Relaxed structures from a DFT study of O on As's site at the intrinsic stacking fault on (111) in GaAs (F-43m)

They can include metastable forms, forms that only their symmetry keeps from distorting, and reference structures, such as a clean host or a free molecule. Many lattices were held, and may come from another functional. Learned potentials proposed many of the starting structures, and made any amorphous part.

A periodic cell with the fault and a point defect at one site (95 As, 96 Ga and 1 O atoms, charge +1), relaxed in r2SCAN:
192
Lattice="12.0318 -6.9465 0 0 13.8931 0 0 0 26.2312" pbc="T T T"
Ga 0 13.745 0.284
O 12.03 6.481 2.28
As 6.017 -3.468 2.432
As 9.978 -3.443 2.424
As 3.876 -0.006 2.43
As 7.971 0.022 2.436
As 12.031 -0.012 2.435
As 2.052 3.504 2.424
As 6.013 3.479 2.432
As 10.056 3.472 2.414
As 8.154 6.94 2.43
As 4.059 6.968 2.436
As 1.973 10.418 2.414
Ga 10.306 5.821 3.098
Ga 1.724 12.768 3.098
Ga 5.941 -1.151 3.259
Ga 9.994 -1.107 3.274
Ga 4.024 2.298 3.275
Ga 8.024 2.348 3.261
Ga 2.036 5.839 3.274
Ga 6.09 5.796 3.259
Ga -0.001 9.241 3.253
Ga 8.007 9.244 3.275
Ga 4.006 9.294 3.261
Ga -0.001 2.751 3.41
As 1.928 -1.112 5.597
As 10.103 5.835 5.598
As 8.012 -4.61 5.718
As 6 -1.131 5.705
As 10.014 -1.13 5.722
As 4.019 2.337 5.718
As 8.03 2.34 5.708
As 2.018 5.816 5.722
As 6.031 5.815 5.705
As 0 9.282 5.709
As 4.001 9.287 5.708
As 0 2.338 5.768
Ga 3.966 -2.272 6.465
Ga 8.006 -2.293 6.536
Ga 2.029 1.16 6.524
Ga 6.025 1.181 6.537
Ga 10.031 1.188 6.542
Ga 4.026 4.654 6.536
Ga 8.065 4.674 6.466
Ga 2.001 8.134 6.542
Ga 6.007 8.128 6.537
Ga 10.003 8.107 6.524
Ga 0 11.6 6.538
Ga 0 4.695 6.555
As 3.986 -2.286 8.938
As 8.047 4.66 8.938
As 10.029 -5.781 8.976
As 8.014 -2.299 8.984
As 2.004 1.166 8.975
As 6.021 1.174 8.985
As 10.027 1.174 8.991
As 0.001 4.648 8.999
As 4.019 4.647 8.984
As 2.006 8.121 8.991
As 6.012 8.121 8.985
As 0.001 11.59 8.985
Ga 10.02 -3.464 9.805
Ga 5.996 -3.449 9.788
Ga 0.001 0.009 9.811
Ga 4.011 0.013 9.806
Ga 8.023 0.015 9.815
Ga 2.014 3.483 9.805
Ga 6.038 3.497 9.788
Ga 10.026 3.492 9.811
Ga 0.001 6.969 9.82
Ga 4.011 6.962 9.815
Ga 8.022 6.96 9.806
Ga 2.008 10.438 9.811
As 6.008 -3.463 12.26
As 10.026 -3.469 12.272
As 0.001 0.007 12.276
As 4.012 0.005 12.272
As 8.023 0.006 12.279
As 2.008 3.477 12.272
As 6.025 3.484 12.261
As 10.025 3.483 12.277
As 0.001 6.953 12.283
As 4.011 6.952 12.279
As 8.022 6.951 12.273
As 2.008 10.429 12.277
Ga 10.026 -5.785 13.102
Ga 4.012 -2.309 13.11
Ga 8.017 -2.314 13.098
Ga 2.007 1.162 13.102
Ga 6.016 1.167 13.097
Ga 10.026 1.166 13.106
Ga 0 4.634 13.105
Ga 4.016 4.633 13.098
Ga 8.021 4.637 13.11
Ga 2.007 8.112 13.106
Ga 6.016 8.114 13.097
Ga 0 11.583 13.104
As 4.017 -2.319 15.58
As 8.023 -2.32 15.569
As 2.007 1.154 15.57
As 6.015 1.157 15.567
As 10.027 1.158 15.574
As 0.001 4.629 15.574
As 4.011 4.627 15.569
As 8.018 4.628 15.58
As 2.007 8.105 15.574
As 6.019 8.103 15.567
As 10.027 8.101 15.57
As 0.001 11.576 15.572
Ga 10.028 -3.479 16.393
Ga 4.012 -0.002 16.394
Ga 8.021 -0.003 16.387
Ga 2.007 3.468 16.393
Ga 6.01 3.467 16.401
Ga 10.027 3.473 16.396
Ga 0.001 6.947 16.393
Ga 4.014 6.943 16.387
Ga 8.022 6.945 16.394
Ga 2.007 10.419 16.396
Ga 6.024 10.413 16.401
Ga 0.001 13.89 16.391
As 8.02 -0.01 18.844
As 4.011 6.936 18.844
As 10.028 -3.487 18.853
As 4.011 -0.013 18.854
As 2.003 3.459 18.853
As 6.002 3.455 18.862
As 10.025 3.466 18.855
As 0 6.942 18.851
As 8.02 6.934 18.854
As 2.007 10.412 18.855
As 6.03 10.401 18.862
As 0 13.882 18.85
Ga 6.019 -1.173 19.665
Ga 10.027 -1.169 19.658
Ga 0 2.299 19.672
Ga 3.994 2.294 19.692
Ga 8.017 2.304 19.664
Ga 2.006 5.778 19.658
Ga 6.013 5.774 19.665
Ga 10.028 5.781 19.671
Ga 8.038 9.24 19.693
Ga 0 9.258 19.674
Ga 4.015 9.251 19.664
Ga 2.005 12.728 19.67
As 6.019 -1.18 22.124
As 10.024 -1.177 22.116
As -0.001 2.294 22.141
As 8.014 2.297 22.123
As 2.006 5.77 22.116
As 6.011 5.766 22.124
As 10.025 5.77 22.137
As 4.016 9.243 22.123
As -0.001 9.254 22.139
As 2.005 12.717 22.136
As 3.979 2.277 22.166
As 8.051 9.224 22.167
Ga 8.025 -2.34 22.939
Ga 6.01 1.135 22.939
Ga 10.022 1.137 22.929
Ga -0.001 4.617 22.928
Ga 4.005 4.607 22.939
Ga 8.016 4.61 22.942
Ga 2.008 8.084 22.929
Ga 6.02 8.082 22.939
Ga 4.014 11.557 22.942
Ga 1.963 1.114 23.009
Ga 10.068 8.061 23.01
Ga 0 11.576 22.956
As 8.023 -2.347 25.399
As 12.03 -2.327 25.388
As 6.015 1.135 25.397
As 10.017 1.12 25.386
As 4.006 4.6 25.399
As 8.023 4.615 25.399
As 12.03 4.592 25.431
As 2.012 8.067 25.386
As 6.015 8.081 25.397
As 4.007 11.562 25.399
As 1.939 1.09 25.514
As 10.092 8.035 25.515
Ga 10.04 -3.5 26.191
Ga 4.01 -0.01 26.216
Ga 8.016 -0.028 26.211
Ga 1.99 3.447 26.191
Ga 10.02 3.426 26.197
Ga 6.02 3.452 26.205
Ga -0.001 6.933 26.207
Ga 4.014 6.919 26.211
Ga 8.02 6.936 26.216
Ga 2.01 10.373 26.197
Ga 6.009 10.398 26.206

A periodic cell with the fault and a point defect at one site (95 As, 96 Ga and 1 O atoms, charge +1), relaxed in r2SCAN:
192
Lattice="12.0318 -6.9465 0 0 13.8931 0 0 0 26.2312" pbc="T T T"
Ga 0.281 0.163 0.008
Ga 3.732 0.162 0.009
Ga 2.005 3.15 0.008
As 10.029 -3.474 2.433
As 0.037 0.022 2.445
As 3.973 0.022 2.446
As 8.013 0.008 2.43
As 12.029 -0.011 2.43
As 2.005 3.431 2.445
As 6.013 3.472 2.433
As 10.038 3.477 2.43
As 4.013 6.936 2.43
As 8.029 6.955 2.43
As 2.005 10.424 2.433
As 6.005 10.424 2.43
Ga 6.005 -1.151 3.229
Ga 10.02 -1.161 3.25
Ga 8.022 2.324 3.25
Ga 2.005 5.777 3.229
Ga 6.023 5.786 3.25
Ga 10.038 5.796 3.229
Ga 0.007 9.258 3.25
Ga 4.004 9.258 3.25
Ga 8.021 -4.622 3.25
Ga 12.027 -4.628 3.293
Ga 4.016 2.319 3.293
Ga 2.005 12.73 3.294
As 8.017 -4.627 5.703
As 12.028 -4.628 5.734
As 6.005 -1.151 5.69
As 10.022 -1.156 5.703
As 4.015 2.318 5.734
As 8.025 2.319 5.703
As 2.005 5.777 5.69
As 6.02 5.791 5.703
As 10.038 5.796 5.69
As 0.001 9.258 5.703
As 4.01 9.258 5.703
As 2.005 12.731 5.734
Ga 8.014 -2.31 6.515
Ga 12.029 -2.308 6.529
Ga 2.006 1.158 6.54
Ga 6.024 1.158 6.529
Ga 10.027 1.158 6.523
Ga 4.014 4.639 6.529
Ga 8.029 4.636 6.515
Ga 12.028 4.626 6.529
Ga 2.006 8.096 6.515
Ga 6.016 8.105 6.523
Ga 10.019 8.104 6.529
Ga 4.015 11.572 6.529
As 4.014 -2.317 8.981
As 8.018 -2.313 8.971
As 2.006 1.158 8.989
As 6.02 1.157 8.981
As 10.027 1.158 8.977
As 0 4.636 8.981
As 4.011 4.636 8.981
As 8.025 4.634 8.971
As 12.029 4.629 8.981
As 2.005 8.101 8.971
As 6.016 8.105 8.977
As 10.023 8.103 8.981
Ga 6.019 -3.474 9.802
Ga 10.024 -3.471 9.796
Ga 4.014 -0.001 9.802
Ga 8.024 -0.001 9.802
Ga 2.006 3.477 9.802
Ga 6.019 3.476 9.796
Ga 10.024 3.473 9.802
Ga 8.019 6.946 9.802
Ga 12.029 6.946 9.802
Ga 0 6.95 9.802
Ga 4.011 6.95 9.802
Ga 2.006 10.417 9.796
As 6.018 -3.474 12.27
As 10.025 -3.472 12.266
As 4.012 -0.001 12.27
As 8.023 -0.001 12.27
As 2.005 3.476 12.27
As 6.017 3.475 12.266
As 10.024 3.473 12.27
As 0 6.949 12.27
As 4.01 6.949 12.27
As 8.019 6.946 12.27
As 12.029 6.946 12.27
As 2.005 10.419 12.266
Ga 10.023 -5.788 13.089
Ga 8.021 -2.316 13.094
Ga 12.029 -2.313 13.089
Ga 2.005 1.158 13.086
Ga 6.018 1.159 13.089
Ga 10.026 1.158 13.094
Ga 4.012 4.633 13.09
Ga 8.02 4.631 13.094
Ga 12.031 4.628 13.09
Ga 2.005 8.105 13.094
Ga 6.015 8.104 13.094
Ga 4.01 11.575 13.09
As 10.022 -5.787 15.56
As 8.02 -2.314 15.565
As 12.029 -2.311 15.56
As 2.006 1.158 15.556
As 6.021 1.159 15.56
As 10.027 1.159 15.564
As 4.014 4.635 15.56
As 8.023 4.633 15.565
As 2.006 8.103 15.565
As 6.016 8.105 15.564
As -0.001 11.574 15.561
As 4.013 11.574 15.561
Ga 12.03 -6.947 16.363
Ga 6.018 -3.475 16.383
Ga 10.026 -3.472 16.375
Ga 4.014 0 16.363
Ga 8.025 0.001 16.383
Ga 2.006 3.477 16.363
Ga 6.018 3.475 16.375
Ga 10.026 3.472 16.383
Ga -0.001 6.95 16.383
Ga 4.013 6.95 16.383
Ga 8.019 6.947 16.383
Ga 2.006 10.42 16.375
As 6.02 -3.476 18.844
As 10.017 -3.467 18.837
As 4.018 -0.004 18.823
As 8.027 -0.002 18.844
As 2.005 3.483 18.823
As 6.026 3.479 18.837
As 10.022 3.47 18.844
As 8.016 6.945 18.844
As 12.024 6.943 18.823
As 0 6.953 18.844
As 4.011 6.953 18.844
As 2.005 10.409 18.837
Ga 12.03 -4.629 19.605
Ga 4.013 2.318 19.605
Ga 2.006 12.733 19.605
Ga 6.023 -1.161 19.651
Ga 10.034 -1.155 19.667
Ga 8.02 2.309 19.667
Ga 12.027 2.321 19.667
Ga 2.006 5.797 19.651
Ga 6.009 5.792 19.667
Ga 10.02 5.786 19.651
Ga 4.016 9.267 19.667
Ga 8.023 9.256 19.667
As 11.991 -4.607 22.093
As 6.025 -1.162 22.11
As 10.033 -1.159 22.13
As 4.051 2.339 22.093
As 8.017 2.311 22.13
As 12.03 2.322 22.129
As 2.005 5.799 22.11
As 6.009 5.788 22.129
As 10.018 5.784 22.11
As 4.013 9.269 22.13
As 8.026 9.257 22.13
As 2.005 12.688 22.093
Ga 2.006 1.158 22.495
Ga 8.028 -2.318 22.943
Ga 8.015 4.628 22.943
Ga 2.006 8.112 22.943
Ga 4.034 -2.31 22.953
Ga 6.024 1.136 22.953
Ga 10.027 1.158 22.953
Ga 0.016 4.649 22.953
Ga 3.995 4.649 22.953
Ga 12.009 4.636 22.953
Ga 6.016 8.105 22.953
Ga 10.019 8.082 22.953
As 10.158 -5.78 25.401
As 8.005 -2.306 25.394
As 3.937 -2.206 25.402
As 5.884 1.167 25.402
As 10.027 1.159 25.405
As 0.058 4.513 25.402
As 3.953 4.512 25.401
As 8.037 4.641 25.394
As 2.005 8.086 25.394
As 6.016 8.104 25.405
As 0.074 11.688 25.401
O 2.005 1.158 25.878
Ga 10.019 -3.468 26.208
Ga 5.971 -3.426 26.214
Ga 7.958 0.017 26.213
Ga 6.025 3.479 26.208
Ga 10.073 3.522 26.214
Ga 0.019 6.884 26.213
Ga 3.993 6.883 26.213
Ga 8.086 6.963 26.214
Ga 2.006 10.411 26.208

A periodic cell with the fault and a point defect at one site (95 As, 96 Ga and 1 O atoms, charge +1), relaxed in r2SCAN:
192
Lattice="12.0318 -6.9465 0 0 13.8931 0 0 0 26.2312" pbc="T T T"
Ga 11.654 6.732 0.132
As 3.93 0.046 2.319
As 2.002 3.385 2.319
As 10.002 -3.473 2.44
As 7.993 -0.001 2.429
As 12.015 -0.024 2.427
As 5.998 3.466 2.432
As 10.008 3.451 2.443
As 3.992 6.928 2.429
As 7.99 6.947 2.443
As 1.991 10.403 2.441
As 5.984 10.422 2.427
As 12.012 6.938 2.489
Ga 12.016 -4.609 3.246
Ga 5.955 -1.138 3.187
Ga 1.989 5.731 3.187
Ga 2.014 12.716 3.246
Ga 10 -1.158 3.259
Ga 3.99 2.307 3.259
Ga 7.993 2.307 3.264
Ga 12.019 2.293 3.258
Ga 5.992 5.773 3.264
Ga 9.97 5.759 3.276
Ga 3.994 9.244 3.26
Ga 7.993 9.267 3.258
As 12.024 -4.635 5.699
As 10.008 -1.16 5.709
As 5.976 -1.148 5.66
As 3.998 2.311 5.708
As 8.006 2.309 5.715
As 12.02 2.302 5.708
As 1.991 5.754 5.66
As 6 5.784 5.715
As 10.01 5.783 5.721
As 3.997 9.252 5.709
As 8.001 9.264 5.708
As 1.995 12.735 5.699
Ga 7.988 -2.306 6.506
Ga 12.019 -2.319 6.522
Ga 1.996 1.155 6.528
Ga 6 1.15 6.527
Ga 10.013 1.153 6.536
Ga 3.994 4.625 6.528
Ga 8.001 4.622 6.538
Ga 12.026 4.622 6.522
Ga 1.995 8.075 6.506
Ga 6.002 8.099 6.535
Ga 10.012 8.108 6.522
Ga 3.998 11.573 6.522
As 8.004 -2.311 8.966
As 12.025 -2.316 8.977
As 1.998 1.156 8.981
As 6.007 1.154 8.981
As 10.019 1.155 8.988
As 4 4.629 8.981
As 8.014 4.63 8.989
As 12.026 4.629 8.977
As 1.998 8.092 8.966
As 6.008 8.104 8.988
As 10.02 8.105 8.977
As 4.004 11.576 8.977
Ga 10.015 -3.469 9.795
Ga 4.003 -0.003 9.808
Ga 8.013 -0.002 9.81
Ga 12.028 -0.002 9.809
Ga 1.997 3.472 9.808
Ga 6.006 3.47 9.807
Ga 10.022 3.472 9.809
Ga 4.002 6.944 9.81
Ga 8.016 6.948 9.809
Ga 12.026 6.946 9.804
Ga 2 10.412 9.795
Ga 6.01 10.422 9.809
As 6.018 -3.467 12.278
As 10.027 -3.469 12.267
As 0 0.003 12.273
As 4.01 0.002 12.276
As 8.021 0 12.279
As 2.004 3.476 12.276
As 6.014 3.475 12.276
As 10.029 3.477 12.278
As 0.004 6.95 12.278
As 4.008 6.95 12.279
As 8.024 6.95 12.278
As 2.007 10.421 12.267
Ga 10.03 -5.783 13.101
Ga 4.01 -2.313 13.102
Ga 8.027 -2.316 13.11
Ga 2.006 1.16 13.1
Ga 6.015 1.16 13.104
Ga 10.028 1.16 13.099
Ga -0.001 4.633 13.102
Ga 4.01 4.633 13.104
Ga 8.02 4.633 13.102
Ga 2.006 8.113 13.11
Ga 6.016 8.108 13.099
Ga 0.005 11.581 13.101
As 10.04 -5.781 15.574
As 4.021 -2.307 15.575
As 8.044 -2.316 15.584
As 2.015 1.165 15.572
As 6.023 1.162 15.576
As 10.035 1.164 15.568
As 0.011 4.64 15.575
As 4.016 4.638 15.576
As 8.025 4.635 15.573
As 2.014 8.128 15.584
As 6.024 8.112 15.568
As 0.012 11.589 15.574
Ga 6.03 -3.466 16.389
Ga 10.054 -3.474 16.416
Ga 0.015 0.011 16.395
Ga 4.017 0.007 16.394
Ga 8.033 0.004 16.388
Ga 2.012 3.479 16.394
Ga 6.019 3.477 16.397
Ga 10.036 3.481 16.382
Ga 0.011 6.959 16.389
Ga 4.018 6.958 16.388
Ga 8.031 6.955 16.382
Ga 2.016 10.447 16.416
As 6.036 -3.463 18.847
As 8.04 0.006 18.845
As 10.043 3.484 18.838
As 0.017 6.963 18.847
As 4.023 6.963 18.845
As 8.037 6.96 18.838
As 10.074 -3.479 18.888
As 0.018 0.013 18.863
As 4.026 0.011 18.859
As 2.02 3.485 18.859
As 6.022 3.479 18.861
As 2.022 10.468 18.889
Ga 8.044 -4.62 19.66
Ga 2.022 -1.098 19.731
Ga 6.035 -1.148 19.664
Ga 10.048 -1.148 19.661
Ga 0.058 2.304 19.731
Ga 4.012 2.319 19.678
Ga 8.041 2.325 19.65
Ga 2.021 5.805 19.664
Ga 6.032 5.805 19.65
Ga 10.039 5.798 19.65
Ga 0.018 9.28 19.66
Ga 4.027 9.28 19.661
As 8.049 -4.614 22.121
As 6.027 -1.145 22.122
As 10.046 -1.143 22.119
As 8.057 2.33 22.108
As 2.019 5.796 22.121
As 6.044 5.817 22.108
As 10.036 5.797 22.11
As 0.026 9.282 22.121
As 4.03 9.276 22.119
As 2.03 -1.064 22.236
As 0.091 2.295 22.236
As 4.043 2.337 22.153
Ga 10.055 -5.786 22.913
Ga 4.019 -2.308 22.938
Ga 8.037 -2.296 22.928
Ga 6.059 1.18 22.919
Ga 10.053 1.171 22.933
Ga 0.008 4.639 22.938
Ga 8.032 4.641 22.928
Ga 4.049 4.662 22.919
Ga 2.027 8.112 22.928
Ga 6.038 8.125 22.933
Ga 0.014 11.606 22.913
Ga 2.132 1.234 23.236
O 2.406 1.393 25.233
As 9.976 -5.761 25.377
As 8.016 -2.317 25.386
As 3.948 -2.195 25.384
As 10.031 1.107 25.389
As 5.999 1.188 25.367
As 0.07 4.521 25.383
As 4.026 4.607 25.367
As 8.03 4.64 25.387
As 12.028 4.578 25.377
As 1.999 8.105 25.385
As 5.972 8.138 25.389
Ga 3.839 0.229 26.051
Ga 2.115 3.217 26.05
Ga 5.971 -3.41 26.212
Ga 10.034 -3.449 26.228
Ga 7.99 -0.01 26.213
Ga 9.998 3.424 26.227
Ga 6.034 3.487 26.207
Ga 0.03 6.882 26.212
Ga 3.984 6.929 26.213
Ga 7.962 6.952 26.227
Ga 2.027 10.419 26.228

A periodic cell with the fault and a point defect at one site (95 As, 96 Ga and 1 O atoms, charge +1), relaxed in r2SCAN:
192
Lattice="12.0318 -6.9465 0 0 13.8931 0 0 0 26.2312" pbc="T T T"
Ga 8.078 0.004 -0.001
Ga 6.007 3.496 0.001
Ga 1.982 10.418 0.001
Ga 6.042 10.369 -0.001
Ga 4.388 -0.217 0.137
As 0.078 0.045 2.322
As 2.005 3.384 2.321
As 10.042 -3.482 2.435
As 8.05 -0.001 2.446
As 6.038 3.473 2.444
As 10.056 3.474 2.43
As 0.015 6.927 2.432
As 4.025 6.921 2.43
As 8.047 6.944 2.432
As 2.017 10.402 2.444
As 6.032 10.396 2.447
As 4.028 -0.009 2.493
Ga 4.024 2.337 3.25
Ga 2.02 5.729 3.19
Ga 10.086 5.807 3.19
Ga 1.994 12.714 3.25
Ga 8.047 -4.641 3.268
Ga 6.07 -1.188 3.28
Ga 10.049 -1.175 3.267
Ga 0.018 2.306 3.263
Ga 8.047 2.319 3.262
Ga 6.04 5.788 3.263
Ga 0.014 9.243 3.263
Ga 4.021 9.239 3.262
As 8.034 -4.639 5.719
As 2.013 -1.159 5.702
As 6.03 -1.165 5.725
As 10.04 -1.164 5.718
As 0.01 2.31 5.711
As 4.016 2.311 5.702
As 8.039 2.316 5.712
As 2.017 5.753 5.663
As 6.032 5.786 5.713
As 10.064 5.797 5.664
As 4.02 9.247 5.712
As 0.011 9.251 5.713
Ga 10.041 -5.797 6.531
Ga 8.04 -2.325 6.542
Ga 2.013 1.154 6.532
Ga 6.028 1.16 6.526
Ga 10.038 1.151 6.539
Ga 0.015 4.624 6.531
Ga 4.022 4.626 6.526
Ga 8.052 4.64 6.509
Ga 2.014 8.074 6.509
Ga 6.028 8.099 6.54
Ga 0.011 11.572 6.526
Ga 4.015 11.567 6.526
As 10.034 -5.794 8.985
As 4.014 -2.319 8.98
As 8.027 -2.318 8.993
As 2.011 1.155 8.984
As 6.021 1.157 8.98
As 10.033 1.156 8.992
As 0.009 4.628 8.985
As 4.016 4.629 8.98
As 8.036 4.635 8.97
As 2.01 8.091 8.97
As 6.021 8.101 8.992
As 0.005 11.575 8.98
Ga 6.019 -3.475 9.813
Ga 10.035 -3.477 9.81
Ga 0.006 -0.004 9.811
Ga 4.015 -0.002 9.807
Ga 8.025 0 9.813
Ga 2.012 3.471 9.811
Ga 6.026 3.476 9.798
Ga 10.031 3.474 9.812
Ga 0.007 6.943 9.814
Ga 4.013 6.943 9.812
Ga 8.028 6.944 9.814
Ga 2.009 10.411 9.798
As 12.03 -6.946 12.279
As 6.012 -3.47 12.281
As 10.026 -3.473 12.279
As 4.008 0.001 12.276
As 8.017 0.002 12.281
As 2.004 3.475 12.279
As 6.014 3.476 12.271
As 10.022 3.478 12.282
As 0 6.949 12.283
As 4.004 6.948 12.282
As 8.019 6.945 12.283
As 2.002 10.42 12.271
Ga 10.024 -5.788 13.108
Ga 8.02 -2.315 13.105
Ga 12.03 -2.315 13.108
Ga 2.002 1.159 13.103
Ga 6.009 1.163 13.104
Ga 10.023 1.16 13.103
Ga 4.008 4.632 13.105
Ga 8.012 4.63 13.114
Ga 12.03 4.632 13.105
Ga 2.001 8.112 13.114
Ga 6.011 8.105 13.103
Ga 4.003 11.58 13.105
As 10.019 -5.786 15.579
As 3.998 -2.305 15.577
As 8.017 -2.313 15.576
As 12.026 -2.31 15.579
As 1.995 1.164 15.575
As 6.002 1.164 15.577
As 10.018 1.164 15.572
As 3.999 4.639 15.578
As 7.998 4.629 15.588
As 12.02 4.638 15.578
As 1.996 8.127 15.588
As 6.006 8.11 15.572
Ga 12.026 -6.941 16.397
Ga 6.006 -3.466 16.385
Ga 10.023 -3.471 16.401
Ga 3.996 0.01 16.398
Ga 8.011 0.007 16.385
Ga 12.024 0.01 16.392
Ga 1.998 3.477 16.397
Ga 5.988 3.471 16.42
Ga 10.012 3.479 16.392
Ga 8.01 6.95 16.392
Ga 3.999 6.957 16.392
Ga 1.994 10.446 16.42
As 5.998 -3.464 18.842
As 8.004 0.012 18.842
As 12.018 0.015 18.849
As 8.001 6.951 18.849
As 12.015 -6.937 18.862
As 10.019 -3.469 18.865
As 3.991 0.012 18.866
As 1.989 3.483 18.862
As 5.967 3.467 18.892
As 10.005 3.483 18.85
As 3.992 6.962 18.85
As 1.987 10.467 18.892
Ga 12.03 -4.629 19.681
Ga 1.988 -1.099 19.735
Ga 6.003 -1.149 19.654
Ga 10.01 -1.143 19.654
Ga 3.952 2.302 19.734
Ga 7.998 2.325 19.663
Ga 12.014 2.332 19.664
Ga 1.989 5.804 19.667
Ga 5.993 5.797 19.664
Ga 10.006 5.797 19.667
Ga 3.991 9.279 19.664
Ga 8.001 9.271 19.654
As 6.004 -1.15 22.114
As 9.996 -1.131 22.111
As 7.992 2.33 22.124
As 12.011 2.329 22.122
As 1.989 5.795 22.125
As 5.995 5.802 22.122
As 10.013 5.801 22.125
As 3.983 9.281 22.124
As 7.983 9.276 22.111
As 11.998 -4.611 22.157
As 1.979 -1.065 22.24
As 3.918 2.294 22.239
Ga 3.995 -2.289 22.917
Ga 8.008 -2.307 22.932
Ga 11.992 -2.286 22.922
Ga 5.986 1.16 22.916
Ga 10.003 1.177 22.936
Ga 4.001 4.638 22.941
Ga 8.004 4.648 22.931
Ga 12.022 4.637 22.941
Ga 1.983 8.112 22.931
Ga 5.988 8.116 22.937
Ga 9.982 8.125 22.922
Ga 1.878 1.233 23.24
O 1.602 1.392 25.235
As 10.04 -5.759 25.37
As 8.009 -2.308 25.391
As 12.013 -2.341 25.37
As 6.064 1.185 25.38
As 10.068 1.19 25.392
As 3.938 4.52 25.387
As 8.024 4.628 25.389
As 2.01 8.104 25.389
As 6.01 8.052 25.392
As 4.012 11.523 25.381
As 0.06 11.697 25.387
Ga 0.168 0.227 26.053
Ga 1.893 3.215 26.053
Ga 10.006 -3.461 26.21
Ga 10.069 3.535 26.216
Ga 0.025 6.928 26.216
Ga 3.979 6.88 26.215
Ga 8.051 6.935 26.217
